Relaxed surfaces of PdSePoK2 (Imm2)

Miller indices refer to the conventional cell with roughly a = 3.9 Å, b = 9.9 Å, c = 7.7 Å. A slab's termination, or an adsorbate's site, needn't be the most stable one. Unless it was free, the lattice is the bulk crystal's, which may come from another functional.

A (011) slab (6 K, 3 Pd, 3 Po and 3 Se atoms), relaxed in r2SCAN+rVV10 with the first 5 atoms held:
15
Lattice="3.9086 0 0 1.9543 6.3383 0 0 0 31.471" pbc="T T F"
K 3.909 3.735 13.891
Se 1.954 0.984 14.202
Pd 3.909 0.012 15.478
Po 3.909 5.211 16.973
K 1.954 2.236 17.58
K 1.954 2.004 7.788
Se 1.954 5.687 8.142
Pd 3.909 4.725 9.416
Po 1.954 3.54 10.877
K 3.909 0.573 11.408
K 1.954 5.461 19.965
Se 3.909 2.575 20.359
Pd 1.954 1.608 21.672
Po 3.909 0.601 23.266
K 3.909 3.998 23.304

A (010) slab (6 K, 3 Pd, 3 Po and 3 Se atoms), relaxed in r2SCAN+rVV10:
15
Lattice="3.9086 0 0 0 7.6838 0 0 0 29.6403" pbc="T T F"
K 0 3.158 8.165
Po 1.954 5.917 9.44
Pd 0 0.058 9.793
Se 1.954 1.636 10.138
K 0 3.742 11.858
K 1.954 7.373 12.777
Po 0 2.008 14.82
Pd 1.954 3.891 14.82
Se 0 5.507 14.82
K 1.954 7.373 16.863
K 0 3.742 17.782
Se 1.954 1.636 19.502
Pd 0 0.058 19.847
Po 1.954 5.917 20.2
K 0 3.158 21.475

A (013) slab (12 K, 6 Pd, 6 Po and 6 Se atoms), relaxed in r2SCAN+rVV10 with the first 15 atoms held:
30
Lattice="3.9086 0 0 1.9543 15.6041 0 0 0 31.3484" pbc="T T F"
Se 1.954 0.4 12.745
K 3.909 8.706 12.88
Po 3.909 5.374 13.639
K 3.909 12.581 13.864
Pd 3.909 0.005 14.299
Se 1.954 10.172 15.227
K 1.954 2.874 15.362
Po 3.909 15.146 16.121
K 1.954 6.749 16.346
Pd 3.909 9.777 16.781
Se 3.909 4.34 17.71
K 1.954 12.646 17.844
Po 1.954 9.314 18.604
K 3.909 0.917 18.829
Pd 1.954 3.945 19.264
Se 1.954 11.92 8.077
K 1.954 8.608 8.94
Pd 3.909 11.56 9.578
Se 3.909 6.224 10.274
K 1.954 14.318 10.376
K 3.909 2.926 11.362
Po 1.954 11.1 11.387
Pd 1.954 5.865 11.825
K 3.909 6.696 19.915
Se 3.909 14.175 20.121
Po 3.909 3.59 21.136
K 3.909 11.092 21.063
Pd 1.954 13.778 21.735
K 1.954 0.908 22.461
Po 3.909 13.32 23.583

A (031) slab (10 K, 5 Pd, 5 Po and 5 Se atoms), relaxed in r2SCAN+rVV10 with the first 7 atoms held:
25
Lattice="3.9086 0 0 1.9543 12.58 0 0 0 29.2727" pbc="T T F"
Po 1.954 5.336 12.255
Se 1.954 1.488 13.938
K 1.954 7.981 14.419
Pd 3.909 0.019 14.581
K 3.909 4.043 15.003
Po 3.909 10.876 15.334
Se 3.909 7.028 17.018
Se 3.909 3.123 8.114
K 3.909 9.622 8.439
Pd 1.954 1.618 8.541
K 1.954 5.392 8.844
Po 1.954 12.396 8.989
Se 1.954 8.463 10.719
K 3.909 2.389 11.316
Pd 3.909 7.028 11.44
K 3.909 11.19 11.862
K 1.954 1.063 17.33
Pd 1.954 5.611 17.805
K 1.954 9.616 18.066
Po 3.909 3.945 18.707
Se 1.954 12.4 19.63
K 3.909 7.061 20.334
Pd 3.909 11.06 20.559
K 1.954 1.781 21.104
Po 1.954 9.664 21.777
